Relaxed structures: Cmc21 WP2(010) on P-3m1 ZrS2(0001)

6 cells of WP2(010) on 8 of ZrS2(0001), with [100] along [1-100]; the film is strained by +0.4% and −1.4% in the plane and +0.2% along its normal. The learned potential PET-MAD placed the film on the substrate, for up to three pairs of terminations. DFT then relaxed up to 6 Å on each side of the interface, with the rest of the substrate held and the rest of the film rigid, and the same atoms of each slab alone.

The interface (72 P, 64 S, 36 W and 32 Zr atoms), relaxed in r2SCAN+rVV10:
204
Lattice="0 6.3703 0 -14.7115 0 0 0 0 53.76" pbc="T T F"
S -12.874 1.054 7.393
S -9.196 1.054 7.393
S -5.518 1.054 7.393
S -1.84 1.054 7.393
S -11.035 4.239 7.393
S -7.357 4.239 7.393
S -3.679 4.239 7.393
S -0.001 4.239 7.393
Zr -12.876 3.173 8.832
Zr -9.198 3.173 8.832
Zr -5.521 3.173 8.832
Zr -1.843 3.173 8.832
Zr -11.037 6.358 8.832
Zr -7.359 6.358 8.832
Zr -3.681 6.358 8.832
Zr -0.004 6.358 8.832
S -11.034 2.119 10.265
S -7.356 2.119 10.265
S -3.678 2.119 10.265
S 0 2.119 10.265
S -12.873 5.305 10.265
S -9.195 5.305 10.265
S -5.517 5.305 10.265
S -1.839 5.305 10.265
S -12.873 1.062 13.187
S -9.195 1.062 13.187
S -5.517 1.062 13.187
S -1.839 1.062 13.187
S -11.034 4.247 13.187
S -7.356 4.247 13.187
S -3.678 4.247 13.187
S 0 4.247 13.187
Zr -11.034 0 14.628
Zr -7.356 0 14.628
Zr -3.678 0 14.628
Zr 0 0 14.628
Zr -12.873 3.185 14.628
Zr -9.195 3.185 14.628
Zr -5.517 3.185 14.628
Zr -1.839 3.185 14.628
S -11.034 2.123 16.069
S -7.356 2.123 16.069
S -3.678 2.123 16.069
S 0 2.123 16.069
S -12.873 5.309 16.069
S -9.195 5.309 16.069
S -5.517 5.309 16.069
S -1.839 5.309 16.069
S -12.873 1.062 19.044
S -9.195 1.062 19.044
S -5.517 1.062 19.044
S -1.839 1.062 19.044
S -11.034 4.247 19.044
S -7.356 4.247 19.044
S -3.678 4.247 19.044
S 0 4.247 19.044
Zr -11.034 0 20.484
Zr -7.356 0 20.484
Zr -3.678 0 20.484
Zr 0 0 20.484
Zr -12.873 3.185 20.484
Zr -9.195 3.185 20.484
Zr -5.517 3.185 20.484
Zr -1.839 3.185 20.484
S -11.034 2.123 21.925
S -7.356 2.123 21.925
S -3.678 2.123 21.925
S 0 2.123 21.925
S -12.873 5.309 21.925
S -9.195 5.309 21.925
S -5.517 5.309 21.925
S -1.839 5.309 21.925
S -9.199 1.05 24.866
S -12.862 1.061 24.866
S -5.517 1.065 24.863
S -1.842 1.075 24.86
S -3.675 4.239 24.869
S -0.002 4.238 24.862
S -11.037 4.261 24.864
S -7.351 4.252 24.86
Zr -14.71 0.001 26.279
Zr -12.875 3.183 26.297
Zr -9.195 3.186 26.283
Zr -5.514 3.183 26.3
Zr -1.838 3.18 26.313
Zr -11.031 6.365 26.32
Zr -7.357 6.367 26.298
Zr -3.68 6.369 26.296
S -11.024 2.14 27.729
S -7.365 2.127 27.726
S -5.511 5.313 27.749
S -1.834 5.324 27.715
S -14.704 2.116 27.77
S -3.685 2.121 27.781
S -12.89 5.307 27.757
S -9.189 5.302 27.784
P -11.507 0.576 30.601
P -6.594 0.585 30.598
P -1.701 0.581 30.594
P -11.502 3.771 30.595
P -6.606 3.761 30.598
P -1.694 3.766 30.601
W -12.822 2.173 31.925
W -7.923 2.172 31.934
W -3.018 2.174 31.926
W -12.828 5.358 31.931
W -7.918 5.359 31.923
W -3.016 5.357 31.931
P -9.848 0.581 32.047
P -4.944 0.577 32.05
P -0.044 0.58 32.044
P -9.849 3.763 32.047
P -4.946 3.767 32.045
P -0.041 3.763 32.049
P -12.299 0.58 33.705
P -7.394 0.58 33.705
P -2.49 0.582 33.706
P -12.299 3.766 33.705
P -7.394 3.766 33.706
P -2.49 3.764 33.706
W -10.411 2.173 33.911
W -5.505 2.173 33.909
W -0.603 2.173 33.911
W -10.409 5.359 33.909
W -5.507 5.358 33.912
W -0.603 5.358 33.91
P -13.86 0.578 35.156
P -8.956 0.579 35.156
P -4.053 0.579 35.156
P -13.86 3.764 35.156
P -8.957 3.764 35.156
P -4.052 3.764 35.156
P -11.389 2.189 36.225
P -6.486 2.189 36.225
P -1.582 2.189 36.225
P -11.389 5.374 36.225
P -6.486 5.374 36.225
P -1.582 5.374 36.225
W -12.845 0.565 37.442
W -7.941 0.565 37.442
W -3.037 0.565 37.442
W -12.845 3.75 37.442
W -7.941 3.75 37.442
W -3.037 3.75 37.442
P -9.817 2.147 37.692
P -4.913 2.147 37.692
P -0.009 2.147 37.692
P -9.817 5.332 37.692
P -4.913 5.332 37.692
P -0.009 5.332 37.692
P -12.271 2.149 39.261
P -7.368 2.149 39.261
P -2.464 2.149 39.261
P -12.271 5.334 39.261
P -7.368 5.334 39.261
P -2.464 5.334 39.261
W -10.395 0.567 39.509
W -5.491 0.567 39.509
W -0.587 0.567 39.509
W -10.395 3.752 39.509
W -5.491 3.752 39.509
W -0.587 3.752 39.509
P -13.844 2.196 40.727
P -8.94 2.196 40.727
P -4.036 2.196 40.727
P -13.844 5.381 40.727
P -8.94 5.381 40.727
P -4.036 5.381 40.727
P -11.412 0.585 41.803
P -6.508 0.585 41.803
P -1.605 0.585 41.803
P -11.412 3.77 41.803
P -6.508 3.77 41.803
P -1.605 3.77 41.803
W -12.847 2.181 43.053
W -7.943 2.181 43.053
W -3.039 2.181 43.053
W -12.847 5.366 43.053
W -7.943 5.366 43.053
W -3.039 5.366 43.053
P -9.811 0.586 43.216
P -4.907 0.586 43.216
P -0.003 0.586 43.216
P -9.811 3.772 43.216
P -4.907 3.772 43.216
P -0.003 3.772 43.216
P -12.296 0.584 44.993
P -7.392 0.584 44.993
P -2.488 0.584 44.993
W -10.377 2.18 44.953
W -5.473 2.18 44.953
W -0.569 2.18 44.953
P -12.296 3.769 44.993
P -7.392 3.769 44.993
P -2.488 3.769 44.993
W -10.377 5.365 44.953
W -5.473 5.365 44.953
W -0.569 5.365 44.953
P -14.017 0.586 46.38
P -9.113 0.586 46.38
P -4.209 0.586 46.38
P -14.017 3.771 46.38
P -9.113 3.771 46.38
P -4.209 3.771 46.38

The strained slab of Cmc21 WP2(010) alone (72 P and 36 W atoms), relaxed in r2SCAN+rVV10:
108
Lattice="0 6.3703 0 -14.7115 0 0 0 0 30.24" pbc="T T F"
P -11.508 0.575 7.206
P -6.604 0.575 7.206
P -1.7 0.575 7.206
P -11.508 3.761 7.206
P -6.604 3.761 7.206
P -1.701 3.761 7.206
W -12.822 2.168 8.579
W -7.918 2.168 8.579
W -3.015 2.168 8.579
W -12.822 5.353 8.579
W -7.918 5.353 8.579
W -3.015 5.353 8.579
P -9.859 0.575 8.686
P -4.955 0.575 8.686
P -0.051 0.575 8.686
P -9.859 3.76 8.686
P -4.955 3.76 8.686
P -0.051 3.76 8.686
P -12.303 0.576 10.351
P -7.399 0.576 10.351
P -2.495 0.576 10.351
P -12.303 3.761 10.351
P -7.399 3.761 10.351
P -2.495 3.761 10.351
W -10.416 2.169 10.554
W -5.513 2.169 10.554
W -0.609 2.169 10.554
W -10.416 5.354 10.554
W -5.513 5.354 10.554
W -0.609 5.354 10.554
P -13.866 0.574 11.8
P -8.962 0.574 11.8
P -4.058 0.574 11.8
P -13.866 3.759 11.8
P -8.962 3.759 11.8
P -4.058 3.759 11.8
P -11.392 2.185 12.871
P -6.488 2.185 12.871
P -1.584 2.185 12.871
P -11.392 5.37 12.871
P -6.488 5.37 12.871
P -1.584 5.37 12.871
W -12.848 0.561 14.088
W -7.944 0.561 14.088
W -3.04 0.561 14.088
W -12.848 3.746 14.088
W -7.944 3.746 14.088
W -3.04 3.746 14.088
P -9.82 2.143 14.338
P -4.916 2.143 14.338
P -0.012 2.143 14.338
P -9.82 5.328 14.338
P -4.916 5.328 14.338
P -0.012 5.328 14.338
P -12.274 2.145 15.907
P -7.37 2.145 15.907
P -2.466 2.145 15.907
P -12.274 5.33 15.907
P -7.37 5.33 15.907
P -2.466 5.33 15.907
W -10.397 0.563 16.155
W -5.493 0.563 16.155
W -0.59 0.563 16.155
W -10.397 3.748 16.155
W -5.493 3.748 16.155
W -0.59 3.748 16.155
P -13.847 2.192 17.373
P -8.943 2.192 17.373
P -4.039 2.192 17.373
P -13.847 5.377 17.373
P -8.943 5.377 17.373
P -4.039 5.377 17.373
P -11.415 0.581 18.449
P -6.511 0.581 18.449
P -1.607 0.581 18.449
P -11.415 3.766 18.449
P -6.511 3.766 18.449
P -1.607 3.766 18.449
W -12.85 2.177 19.699
W -7.946 2.177 19.699
W -3.042 2.177 19.699
W -12.85 5.362 19.699
W -7.946 5.362 19.699
W -3.042 5.362 19.699
P -9.813 0.582 19.862
P -4.91 0.582 19.862
P -0.006 0.582 19.862
P -9.813 3.768 19.862
P -4.91 3.768 19.862
P -0.006 3.768 19.862
P -12.298 0.58 21.639
P -7.395 0.58 21.639
P -2.491 0.58 21.639
W -10.379 2.176 21.599
W -5.475 2.176 21.599
W -0.571 2.176 21.599
P -12.298 3.765 21.639
P -7.395 3.765 21.639
P -2.491 3.765 21.639
W -10.379 5.361 21.599
W -5.475 5.361 21.599
W -0.571 5.361 21.599
P -14.02 0.582 23.026
P -9.116 0.582 23.026
P -4.212 0.582 23.026
P -14.02 3.767 23.026
P -9.116 3.767 23.026
P -4.212 3.767 23.026
